Relaxed structures from a DFT study of Si on As's site at the antiphase boundary on (110) in AlAs (F-43m)

They can include metastable forms and reference structures, such as a clean host or a free molecule. Learned potentials proposed many of the starting structures, and made any amorphous part.

A guest at one site (Al108As107Si, charge -1), relaxed in r2SCAN:
216
Lattice="0 11.3577 0 -12.0466 0 0 0 0 36.3408" pbc="T T T"
Al -10.039 3.048 0.921
Al -6.027 3.052 0.919
Al -2.005 3.052 0.919
As -8.032 4.473 0.891
As -4.016 4.468 0.891
As 0.001 4.473 0.891
Al -10.039 8.736 0.914
Al -6.023 8.739 0.913
Al -2.009 8.739 0.913
As -8.032 10.155 0.892
As -4.016 10.159 0.892
As 0 10.155 0.892
Al -12.034 0.219 2.905
Al -8.044 0.219 2.904
Al -4.016 0.222 2.903
As -10.039 1.648 2.933
As -6.028 1.634 2.932
As -2.004 1.634 2.932
Al -8.027 5.901 2.897
Al -4.016 5.894 2.894
Al -0.005 5.901 2.897
As -10.039 7.314 2.923
As -6.018 7.315 2.919
As -2.014 7.315 2.919
Al -6.034 3.082 4.946
Al -1.998 3.082 4.946
As -12.04 4.486 4.871
As -8.038 4.486 4.871
As -4.016 4.477 4.88
Al -10.039 8.763 4.932
Al -6.027 8.755 4.933
Al -2.004 8.755 4.933
As -8.024 10.152 4.883
As -4.016 10.156 4.887
As -0.007 10.153 4.883
Al -10.039 3.039 5.009
As -6.025 1.529 6.891
As -2.009 1.529 6.891
Si -10.04 1.552 6.934
As -10.039 7.22 6.89
As -6.026 7.214 6.896
As -2.005 7.214 6.896
Al -11.998 0.119 6.976
Al -8.082 0.119 6.975
Al -4.017 0.095 6.987
Al -12.043 5.75 6.983
Al -8.035 5.75 6.983
Al -4.016 5.76 6.983
Al -8.016 9.857 8.93
Al -0.017 9.857 8.93
As -10.039 2.696 9.047
As -6.03 2.716 9.047
As -2.001 2.716 9.047
Al -12.016 4.158 8.969
Al -8.062 4.158 8.969
Al -4.015 4.163 8.96
As -10.04 8.404 9.049
Al -4.016 9.846 8.957
As -6.02 8.384 9.063
As -2.013 8.383 9.063
Al -10.039 1.207 11.001
Al -6.031 1.178 11.001
Al -2.001 1.178 11.001
Al -10.04 6.863 11.002
Al -6.02 6.853 11.017
Al -2.013 6.853 11.017
As -4.016 5.444 11.071
As -8.029 5.46 11.068
As -0.004 5.46 11.068
As -12.04 11.134 11.054
As -8.038 11.134 11.053
As -4.016 11.136 11.063
As -10.04 2.62 13.036
As -6.028 2.619 13.02
As -2.005 2.619 13.02
As -10.039 8.304 13.019
As -6.023 8.306 13.023
As -2.009 8.306 13.023
Al -8.033 9.725 13.041
Al 0.001 9.725 13.042
Al -12.044 4.041 13.051
Al -8.035 4.041 13.051
Al -4.016 4.031 13.054
Al -4.016 9.723 13.05
Al -10.039 1.205 15.042
Al -6.026 1.203 15.034
Al -2.006 1.203 15.034
Al -10.039 6.885 15.031
Al -6.024 6.884 15.034
Al -2.008 6.884 15.034
As -8.031 5.465 15.058
As -4.016 5.463 15.056
As -0.001 5.465 15.058
As -8.033 11.141 15.056
As -4.016 11.145 15.058
As 0 11.141 15.056
As -10.039 2.624 17.064
As -6.024 2.623 17.057
As -2.008 2.623 17.057
Al -8.032 4.046 17.053
Al -4.016 4.045 17.051
Al 0 4.046 17.053
As -10.039 8.301 17.057
As -6.023 8.302 17.058
As -2.009 8.302 17.058
Al -8.032 9.723 17.051
Al -4.016 9.724 17.052
Al -0.001 9.723 17.051
Al -10.039 1.205 19.072
Al -6.024 1.205 19.068
Al -2.008 1.205 19.068
As -8.031 5.465 19.06
As -4.016 5.464 19.059
As -0.001 5.465 19.06
Al -10.039 6.884 19.068
Al -6.023 6.884 19.069
Al -2.009 6.884 19.069
As -8.032 11.143 19.058
As -4.016 11.144 19.058
As -0.001 11.143 19.058
As -10.039 2.624 21.096
As -6.024 2.624 21.093
As -2.008 2.624 21.093
Al -8.032 4.043 21.055
Al -4.016 4.042 21.054
Al -0.001 4.043 21.055
As -10.039 8.303 21.093
As -6.024 8.303 21.094
As -2.009 8.303 21.094
Al -8.031 9.721 21.054
Al -4.016 9.722 21.054
Al -0.001 9.721 21.054
Al -10.039 1.183 23.098
Al -6.024 1.183 23.097
Al -2.008 1.183 23.097
As -8.032 5.456 23.051
As -4.016 5.455 23.051
As -0.001 5.456 23.051
Al -10.039 6.862 23.097
Al -6.024 6.862 23.097
Al -2.009 6.862 23.097
As -8.032 11.134 23.051
As -4.016 11.135 23.051
As -0.001 11.134 23.051
As -10.039 2.715 25.063
As -6.024 2.715 25.062
As -2.008 2.715 25.062
As -10.039 8.394 25.062
As -6.024 8.394 25.062
As -2.008 8.394 25.062
Al -8.032 4.176 25.154
Al -4.016 4.176 25.154
Al -0.001 4.176 25.154
Al -8.032 9.855 25.154
Al -4.016 9.855 25.154
Al -0.001 9.855 25.154
Al -8.032 0.082 27.137
Al -4.016 0.082 27.138
Al 0 0.082 27.137
Al -8.032 5.761 27.137
Al -4.016 5.761 27.138
Al -0.001 5.761 27.137
As -10.039 1.544 27.228
As -6.024 1.544 27.228
As -2.008 1.544 27.228
As -10.039 7.222 27.228
As -6.024 7.222 27.228
As -2.008 7.222 27.228
Al -10.039 3.075 29.194
Al -6.024 3.075 29.195
Al -2.008 3.075 29.195
As -8.031 4.482 29.239
As -4.016 4.482 29.24
As -0.001 4.482 29.239
Al -10.039 8.754 29.194
Al -6.024 8.754 29.195
Al -2.008 8.754 29.195
As -8.031 10.161 29.239
As -4.016 10.161 29.24
As -0.001 10.161 29.239
Al -8.032 0.216 31.237
Al -4.016 0.217 31.237
Al 0 0.216 31.237
As -10.039 1.634 31.195
As -6.024 1.635 31.197
As -2.008 1.635 31.197
Al -8.031 5.895 31.236
Al -4.016 5.895 31.237
Al -0.001 5.895 31.236
As -10.039 7.313 31.196
As -6.023 7.313 31.196
As -2.008 7.313 31.196
Al -10.039 3.054 33.221
Al -6.024 3.054 33.223
Al -2.008 3.054 33.223
As -8.032 4.474 33.231
As -4.016 4.473 33.232
As 0 4.474 33.23
Al -10.039 8.732 33.222
Al -6.023 8.733 33.223
Al -2.008 8.733 33.223
As -8.032 10.152 33.23
As -4.016 10.153 33.232
As 0 10.152 33.23
Al -12.045 0.214 35.238
Al -8.033 0.214 35.238
Al -4.016 0.218 35.239
As -10.039 1.637 35.229
As -6.025 1.636 35.232
As -2.007 1.636 35.232
Al -8.031 5.892 35.24
Al -4.016 5.892 35.24
Al -0.001 5.892 35.24
As -10.039 7.314 35.232
As -6.023 7.315 35.232
As -2.009 7.315 35.232

A guest at one site (Al108As107Si, charge -1), relaxed in r2SCAN:
216
Lattice="0 11.3577 0 -12.0466 0 0 0 0 36.3408" pbc="T T T"
Al -10.05 3.055 0.923
Al -6.024 3.06 0.918
Al -1.998 3.055 0.923
As -8.036 4.473 0.897
As -4.012 4.473 0.897
As 0 4.484 0.881
Al -10.035 8.739 0.912
Al -6.024 8.729 0.911
Al -2.013 8.739 0.912
As -8.025 10.152 0.882
As -4.023 10.152 0.882
As -0.001 10.153 0.89
Al -8.035 0.216 2.888
Al -4.012 0.216 2.887
Al -0.001 0.227 2.893
As -10.031 1.628 2.93
As -6.024 1.63 2.925
As -2.017 1.629 2.93
Al -8.041 5.901 2.904
Al -4.006 5.901 2.904
Al -0.001 5.868 2.934
As -10.043 7.321 2.912
As -6.024 7.309 2.924
As -2.005 7.321 2.911
Al -10.091 3.109 4.936
Al -6.025 3.089 4.926
Al -1.959 3.11 4.936
As -8.032 4.467 4.879
As -4.018 4.467 4.879
Si -0.001 4.491 4.887
Al -10.041 8.745 4.93
Al -2.007 8.745 4.93
Al -6.024 8.753 4.931
As -8.032 10.156 4.881
As -4.016 10.156 4.881
As -0.001 10.157 4.88
As -10.027 1.529 6.889
As -6.023 1.54 6.887
As -2.02 1.53 6.889
Al 0.001 5.744 6.941
As -10.05 7.221 6.906
As -6.023 7.21 6.893
As -1.996 7.221 6.906
Al -8.028 0.076 6.986
Al -4.019 0.076 6.986
Al -0.001 0.087 6.98
Al -8.044 5.761 6.968
Al -4.003 5.761 6.968
Al 0 4.194 8.947
As -10.046 2.71 9.05
As -6.024 2.718 9.05
As -2.001 2.71 9.05
Al -8.04 4.17 8.951
Al -4.007 4.17 8.951
Al -8.023 9.849 8.967
Al -4.026 9.849 8.966
Al -0.001 9.852 8.959
As -10.032 8.404 9.064
As -6.024 8.38 9.06
As -2.017 8.403 9.064
Al -10.04 1.186 11.008
Al -6.024 1.189 11.011
Al -2.007 1.186 11.008
Al -6.024 6.849 11.013
Al -10.042 6.862 11.01
Al -2.006 6.862 11.01
As -8.035 5.451 11.064
As -4.012 5.451 11.064
As 0 5.453 11.074
As -8.029 11.14 11.07
As -4.019 11.14 11.07
As 0 11.137 11.068
As -10.04 2.622 13.026
As -6.024 2.627 13.026
As -2.007 2.622 13.027
As -10.039 8.303 13.026
As -6.024 8.3 13.022
As -2.009 8.303 13.026
Al -8.034 4.042 13.053
Al -4.013 4.041 13.054
Al -0.001 4.043 13.059
Al -8.031 9.721 13.053
Al -4.016 9.721 13.053
Al 0 9.721 13.053
Al -10.039 1.204 15.038
Al -6.024 1.205 15.037
Al -2.008 1.204 15.038
Al -10.04 6.885 15.039
Al -6.024 6.884 15.037
Al -2.008 6.885 15.039
As -8.032 5.465 15.059
As -4.015 5.465 15.059
As 0 5.465 15.065
As -8.031 11.142 15.06
As -4.017 11.142 15.06
As 0 11.142 15.06
As -10.039 2.623 17.06
As -6.024 2.623 17.06
As -2.008 2.623 17.06
Al -8.032 4.045 17.055
Al -4.016 4.045 17.055
Al 0 4.045 17.058
As -10.039 8.303 17.061
As -6.024 8.302 17.06
As -2.009 8.303 17.061
Al -8.031 9.724 17.056
Al -4.016 9.724 17.056
Al -0.001 9.724 17.056
Al -10.039 1.205 19.072
Al -6.024 1.206 19.072
Al -2.008 1.205 19.072
As -8.032 5.464 19.06
As -4.016 5.464 19.06
As -0.001 5.465 19.062
Al -10.039 6.884 19.073
Al -6.024 6.884 19.072
Al -2.008 6.884 19.073
As -8.031 11.143 19.061
As -4.016 11.143 19.061
As -0.001 11.144 19.061
As -10.039 2.624 21.095
As -6.024 2.624 21.095
As -2.008 2.624 21.095
Al -8.032 4.042 21.057
Al -4.016 4.042 21.058
Al -0.001 4.042 21.058
As -10.039 8.303 21.095
As -6.024 8.303 21.095
As -2.008 8.303 21.095
Al -8.031 9.721 21.058
Al -4.016 9.721 21.058
Al -0.001 9.721 21.058
Al -10.039 1.183 23.1
Al -6.024 1.184 23.1
Al -2.008 1.183 23.1
As -8.032 5.456 23.052
As -4.016 5.456 23.052
As -0.001 5.456 23.051
Al -10.039 6.862 23.1
Al -6.024 6.862 23.1
Al -2.008 6.862 23.1
As -8.031 11.135 23.052
As -4.016 11.135 23.052
As -0.001 11.135 23.052
As -10.039 2.715 25.063
As -6.024 2.715 25.063
As -2.008 2.715 25.063
As -10.039 8.394 25.063
As -6.024 8.393 25.064
As -2.008 8.394 25.063
Al -8.032 4.176 25.156
Al -4.016 4.176 25.156
Al -0.001 4.176 25.155
Al -8.031 9.855 25.156
Al -4.016 9.855 25.156
Al -0.001 9.855 25.156
Al -8.031 0.083 27.139
Al -4.016 0.083 27.139
Al -0.001 0.083 27.139
Al -8.032 5.761 27.139
Al -4.016 5.761 27.14
Al -0.001 5.762 27.136
As -10.039 1.544 27.229
As -6.024 1.545 27.229
As -2.009 1.544 27.229
As -10.039 7.223 27.228
As -6.024 7.222 27.229
As -2.008 7.223 27.228
Al -10.039 3.076 29.196
Al -6.024 3.077 29.197
Al -2.008 3.076 29.196
As -8.032 4.483 29.24
As -4.016 4.483 29.24
As -0.001 4.482 29.235
Al -10.039 8.756 29.195
Al -6.024 8.754 29.197
Al -2.009 8.756 29.195
As -8.031 10.161 29.239
As -4.017 10.161 29.239
As -0.001 10.161 29.239
Al -8.031 0.217 31.237
Al -4.017 0.217 31.237
Al -0.001 0.216 31.238
As -10.039 1.634 31.196
As -6.024 1.636 31.196
As -2.009 1.634 31.196
Al -8.032 5.897 31.239
Al -4.015 5.897 31.239
Al -0.001 5.896 31.232
As -10.04 7.315 31.195
As -6.024 7.314 31.197
As -2.008 7.315 31.195
Al -10.041 3.054 33.223
Al -6.024 3.059 33.222
Al -2.007 3.054 33.223
As -8.033 4.475 33.231
As -4.014 4.474 33.231
As -0.001 4.474 33.22
Al -10.039 8.734 33.224
Al -6.024 8.733 33.225
Al -2.009 8.733 33.223
As -8.031 10.153 33.23
As -4.017 10.153 33.23
As -0.001 10.153 33.231
Al -8.03 0.221 35.236
Al -4.017 0.221 35.236
Al -0.001 0.217 35.24
As -10.039 1.639 35.233
As -6.024 1.643 35.231
As -2.008 1.638 35.233
Al -8.035 5.891 35.243
Al -4.013 5.891 35.243
Al -0.001 5.888 35.232
As -10.041 7.315 35.229
As -6.024 7.308 35.23
As -2.007 7.315 35.229

A guest at one site (Al108As107Si, charge -1), relaxed in r2SCAN:
216
Lattice="0 11.3577 0 -12.0466 0 0 0 0 36.3408" pbc="T T T"
Al -6.034 3.059 0.922
Al -1.997 3.06 0.922
As -12.042 4.481 0.88
As -8.035 4.481 0.88
As -4.016 4.468 0.889
Al -10.039 8.745 0.908
Al -6.023 8.734 0.901
Al -2.008 8.734 0.901
As -8.02 10.143 0.894
As -0.011 10.143 0.894
As -4.016 10.152 0.893
Al -10.039 3.027 0.964
Al -12.001 0.247 2.891
Al -8.078 0.246 2.891
Al -4.016 0.231 2.891
Si -10.039 1.627 2.931
As -6.024 1.622 2.925
As -2.008 1.622 2.925
Al -8.029 5.894 2.886
Al -4.016 5.897 2.887
Al -0.002 5.894 2.886
As -10.039 7.314 2.922
As -6.021 7.313 2.92
As -2.011 7.314 2.921
Al -10.039 3.059 4.873
Al -6.033 3.081 4.912
Al -1.998 3.081 4.912
As -8.032 4.495 4.889
As -4.016 4.477 4.879
As 0.001 4.495 4.889
Al -6.024 8.748 4.932
Al -2.007 8.749 4.932
Al -10.039 8.765 4.924
As -8.018 10.147 4.877
As -0.013 10.147 4.876
As -4.016 10.154 4.878
As -6.029 1.54 6.883
As -2.003 1.54 6.883
As -10.04 1.567 6.884
As -10.039 7.222 6.891
As -6.019 7.214 6.902
As -2.013 7.215 6.902
Al -12.032 0.085 6.964
Al -8.047 0.085 6.964
Al -4.016 0.086 6.971
Al -8.031 5.763 6.98
Al -4.016 5.752 6.981
Al -0.001 5.763 6.98
Al -12.039 4.169 8.959
Al -8.039 4.169 8.959
Al -4.016 4.163 8.958
Al -12.045 9.86 8.952
Al -8.034 9.86 8.952
Al -4.016 9.859 8.958
As -10.039 2.704 9.068
As -6.027 2.71 9.05
As -2.004 2.709 9.05
As -10.04 8.395 9.055
As -6.023 8.4 9.058
As -2.009 8.4 9.058
Al -10.039 1.182 11.021
Al -6.026 1.182 11.01
Al -2.006 1.181 11.01
Al -10.039 6.861 11.01
Al -6.023 6.863 11.011
Al -2.009 6.863 11.011
As -8.03 5.456 11.067
As -4.016 5.455 11.063
As -0.002 5.456 11.067
As -8.032 11.132 11.069
As -4.016 11.137 11.069
As 0 11.132 11.069
As -10.039 2.624 13.032
As -6.024 2.624 13.023
As -2.008 2.623 13.023
As -10.039 8.301 13.025
As -6.023 8.301 13.026
As -2.009 8.301 13.026
Al -8.032 4.043 13.055
Al -4.016 4.042 13.052
Al 0 4.043 13.055
Al -8.031 9.719 13.055
Al -4.016 9.721 13.055
Al -0.001 9.718 13.055
Al -10.039 1.204 15.043
Al -6.024 1.205 15.038
Al -2.008 1.205 15.038
Al -10.039 6.883 15.04
Al -6.023 6.883 15.04
Al -2.009 6.883 15.04
As -8.031 5.464 15.061
As -4.016 5.462 15.059
As -0.001 5.464 15.06
As -8.032 11.142 15.06
As -4.016 11.143 15.059
As 0 11.142 15.06
As -10.039 2.623 17.063
As -6.024 2.622 17.06
As -2.008 2.622 17.06
Al -8.031 4.044 17.057
Al -4.016 4.044 17.056
Al -0.001 4.044 17.057
As -10.039 8.301 17.06
As -6.023 8.301 17.06
As -2.009 8.301 17.06
Al -8.031 9.723 17.057
Al -4.016 9.724 17.057
Al -0.001 9.723 17.057
Al -10.039 1.204 19.075
Al -6.024 1.204 19.074
Al -2.008 1.204 19.074
As -8.031 5.464 19.061
As -4.016 5.463 19.06
As -0.001 5.464 19.061
Al -10.039 6.883 19.074
Al -6.024 6.883 19.074
Al -2.009 6.883 19.074
As -8.032 11.142 19.061
As -4.016 11.143 19.06
As -0.001 11.142 19.061
As -10.039 2.624 21.096
As -6.024 2.623 21.095
As -2.008 2.623 21.095
Al -8.031 4.042 21.059
Al -4.016 4.041 21.059
Al -0.001 4.042 21.059
As -10.039 8.302 21.095
As -6.024 8.302 21.095
As -2.009 8.302 21.095
Al -8.031 9.72 21.059
Al -4.016 9.721 21.059
Al -0.001 9.72 21.059
Al -10.039 1.182 23.101
Al -6.024 1.183 23.102
Al -2.008 1.182 23.102
As -8.031 5.455 23.052
As -4.016 5.455 23.052
As -0.001 5.455 23.052
Al -10.039 6.861 23.102
Al -6.024 6.861 23.101
Al -2.008 6.861 23.101
As -8.031 11.134 23.052
As -4.016 11.134 23.052
As 0 11.134 23.052
As -10.039 2.714 25.062
As -6.024 2.714 25.064
As -2.008 2.714 25.064
As -10.039 8.393 25.064
As -6.024 8.393 25.063
As -2.008 8.393 25.063
Al -8.032 4.175 25.157
Al -4.016 4.175 25.157
Al 0 4.175 25.157
Al -8.031 9.854 25.157
Al -4.016 9.854 25.157
Al -0.001 9.854 25.157
Al -8.032 0.082 27.141
Al -4.016 0.082 27.141
Al 0 0.081 27.141
Al -8.031 5.761 27.14
Al -4.016 5.76 27.141
Al 0 5.76 27.14
As -10.039 1.544 27.227
As -6.024 1.543 27.23
As -2.008 1.543 27.23
As -10.039 7.221 27.229
As -6.023 7.222 27.229
As -2.009 7.221 27.229
Al -10.039 3.076 29.195
Al -6.025 3.076 29.199
Al -2.007 3.076 29.199
As -8.032 4.483 29.24
As -4.016 4.481 29.241
As 0 4.483 29.24
Al -10.039 8.753 29.199
Al -6.023 8.754 29.198
Al -2.009 8.754 29.197
As -8.031 10.159 29.24
As -4.016 10.161 29.241
As -0.001 10.159 29.24
Al -8.033 0.216 31.24
Al -4.016 0.22 31.239
Al 0.001 0.216 31.239
As -10.039 1.634 31.189
As -6.026 1.635 31.197
As -2.006 1.634 31.197
Al -8.031 5.895 31.241
Al -4.016 5.894 31.241
Al -0.001 5.895 31.241
As -10.039 7.313 31.198
As -6.023 7.314 31.196
As -2.009 7.314 31.196
Al -10.039 3.048 33.223
Al -6.027 3.052 33.228
Al -2.004 3.052 33.228
As -12.045 4.473 33.231
As -8.033 4.473 33.231
As -4.016 4.466 33.229
Al -10.039 8.736 33.225
Al -6.022 8.739 33.221
Al -2.01 8.739 33.221
As -8.031 10.155 33.233
As -4.016 10.16 33.232
As -0.001 10.155 33.233
Al -12.036 0.215 35.249
Al -8.042 0.215 35.249
Al -4.016 0.222 35.243
As -10.039 1.647 35.229
As -6.028 1.636 35.238
As -2.003 1.635 35.238
Al -8.027 5.899 35.238
Al -4.016 5.888 35.235
Al -0.005 5.899 35.238
As -10.039 7.315 35.23
As -6.016 7.313 35.221
As -2.016 7.313 35.221

A guest at one site (Al108As107Si, charge -1), relaxed in r2SCAN:
216
Lattice="0 11.3577 0 -12.0466 0 0 0 0 36.3408" pbc="T T T"
Al -10.088 3.088 0.906
Al -6.024 3.071 0.905
Al -1.959 3.088 0.906
As -8.032 4.462 0.89
As -4.016 4.462 0.89
Si 0 4.472 0.889
Al -10.04 8.728 0.905
Al -6.023 8.736 0.905
Al -2.007 8.728 0.905
As -8.031 10.152 0.89
As -4.016 10.152 0.891
As 0 10.153 0.891
Al 0 5.868 2.836
Al -8.032 0.216 2.892
Al -4.014 0.216 2.892
Al 0 0.227 2.887
As -10.028 1.625 2.923
As -6.023 1.632 2.921
As -2.018 1.626 2.923
Al -8.041 5.901 2.872
Al -4.005 5.901 2.872
As -10.044 7.32 2.935
As -6.023 7.308 2.923
As -2.003 7.32 2.935
Al -10.051 3.078 4.911
Al -6.023 3.082 4.915
Al -1.996 3.079 4.911
As -8.035 4.481 4.873
As -4.011 4.481 4.872
As 0 4.497 4.887
Al -6.023 8.747 4.924
Al -10.034 8.759 4.92
Al -2.013 8.76 4.92
As -8.023 10.158 4.889
As -4.024 10.158 4.889
As 0 10.16 4.881
As -10.039 1.545 6.887
As -6.023 1.549 6.89
As -2.008 1.545 6.887
As -10.041 7.222 6.891
As -6.023 7.211 6.892
As -2.006 7.222 6.891
Al -8.03 0.088 6.979
Al -4.017 0.088 6.979
Al 0 0.084 6.974
Al -8.036 5.757 6.972
Al -4.01 5.757 6.972
Al 0 5.757 6.984
Al -8.034 4.174 8.958
Al -4.012 4.174 8.958
Al 0 4.176 8.967
Al -8.03 9.854 8.958
Al -4.016 9.854 8.958
Al 0 9.854 8.957
As -10.04 2.712 9.056
As -6.023 2.718 9.056
As -2.006 2.712 9.056
As -10.038 8.394 9.056
As -6.023 8.391 9.053
As -2.009 8.394 9.056
Al -10.039 1.181 11.013
Al -6.023 1.183 11.013
Al -2.008 1.181 11.013
Al -10.039 6.862 11.014
Al -6.023 6.861 11.012
Al -2.008 6.862 11.014
As -8.032 5.456 11.067
As -4.015 5.456 11.067
As 0 5.456 11.074
As -8.03 11.134 11.068
As -4.016 11.134 11.068
As 0 11.133 11.068
As -10.039 2.622 13.025
As -6.023 2.624 13.025
As -2.008 2.622 13.025
As -10.038 8.302 13.026
As -6.023 8.301 13.025
As -2.008 8.302 13.026
Al -8.031 4.042 13.056
Al -4.015 4.042 13.055
Al 0 4.041 13.06
Al -8.031 9.72 13.057
Al -4.016 9.72 13.057
Al 0 9.72 13.057
Al -10.039 1.204 15.042
Al -6.023 1.205 15.041
Al -2.008 1.204 15.041
Al -10.039 6.883 15.042
Al -6.023 6.883 15.041
Al -2.008 6.883 15.042
As -8.031 5.463 15.059
As -4.015 5.463 15.059
As 0 5.464 15.062
As -8.031 11.143 15.06
As -4.016 11.143 15.06
As 0 11.143 15.06
As -10.039 2.622 17.06
As -6.023 2.623 17.06
As -2.008 2.622 17.06
Al -8.031 4.044 17.058
Al -4.015 4.045 17.058
Al 0 4.044 17.06
As -10.039 8.302 17.06
As -6.023 8.301 17.06
As -2.008 8.302 17.06
Al -8.031 9.723 17.059
Al -4.016 9.723 17.059
Al 0 9.723 17.059
Al -10.039 1.204 19.075
Al -6.023 1.205 19.075
Al -2.008 1.204 19.075
As -8.031 5.464 19.061
As -4.015 5.464 19.061
As 0 5.464 19.06
Al -10.039 6.883 19.075
Al -6.023 6.883 19.076
Al -2.008 6.883 19.076
As -8.031 11.142 19.061
As -4.016 11.142 19.061
As 0 11.142 19.061
As -10.039 2.623 21.095
As -6.023 2.623 21.095
As -2.008 2.623 21.095
Al -8.031 4.041 21.061
Al -4.015 4.041 21.061
Al 0 4.041 21.059
As -10.039 8.302 21.095
As -6.023 8.302 21.095
As -2.008 8.302 21.095
Al -8.031 9.72 21.061
Al -4.016 9.72 21.061
Al 0 9.72 21.061
As 0 5.455 23.049
Al -10.039 1.182 23.103
Al -6.023 1.183 23.103
Al -2.008 1.182 23.103
As -8.031 5.455 23.053
As -4.015 5.455 23.053
Al -10.039 6.861 23.103
Al -6.023 6.861 23.103
Al -2.008 6.861 23.103
As -8.031 11.134 23.052
As -4.016 11.134 23.052
As 0 11.134 23.052
As -10.039 2.713 25.064
As -6.023 2.714 25.065
As -2.008 2.713 25.064
As -10.038 8.393 25.063
As -6.023 8.392 25.064
As -2.008 8.393 25.063
Al -8.032 4.175 25.16
Al -4.015 4.175 25.16
Al 0 4.175 25.155
Al -8.03 9.854 25.158
Al -4.016 9.854 25.158
Al 0 9.854 25.159
Al -8.03 0.081 27.142
Al -4.016 0.081 27.142
Al 0 0.08 27.143
Al -8.032 5.761 27.143
Al -4.015 5.761 27.143
Al 0 5.762 27.135
As -10.039 1.541 27.229
As -6.023 1.543 27.23
As -2.008 1.541 27.229
As -10.039 7.223 27.229
As -6.023 7.221 27.23
As -2.008 7.223 27.229
Al -10.04 3.075 29.2
Al -6.023 3.079 29.199
Al -2.006 3.075 29.199
As -8.033 4.482 29.241
As -4.014 4.482 29.241
As 0 4.482 29.23
Al -10.038 8.754 29.201
Al -6.023 8.753 29.201
Al -2.008 8.754 29.201
As -8.03 10.161 29.24
As -4.017 10.161 29.24
As 0 10.16 29.241
Al -8.029 0.222 31.238
Al -4.017 0.223 31.237
Al 0 0.219 31.241
As -10.039 1.636 31.198
As -6.023 1.641 31.197
As -2.008 1.636 31.198
Al -8.035 5.893 31.244
Al -4.012 5.893 31.244
Al 0 5.889 31.234
As -10.04 7.313 31.196
As -6.023 7.305 31.195
As -2.006 7.313 31.196
Al -10.05 3.055 33.233
Al -6.023 3.061 33.229
Al -1.997 3.055 33.233
As -8.036 4.473 33.238
As -4.011 4.473 33.238
As 0 4.484 33.223
Al -10.035 8.739 33.223
Al -6.023 8.728 33.22
Al -2.013 8.739 33.223
As -8.024 10.151 33.222
As -4.023 10.152 33.222
As 0 10.153 33.23
Al -8.032 0.214 35.228
Al -4.014 0.214 35.228
Al 0 0.225 35.234
As -10.028 1.627 35.234
As -6.023 1.634 35.233
As -2.018 1.627 35.234
Al -8.041 5.899 35.247
Al -4.005 5.899 35.247
As -10.043 7.323 35.219
As -6.023 7.311 35.23
As -2.003 7.322 35.22
Al 0.001 5.865 35.279
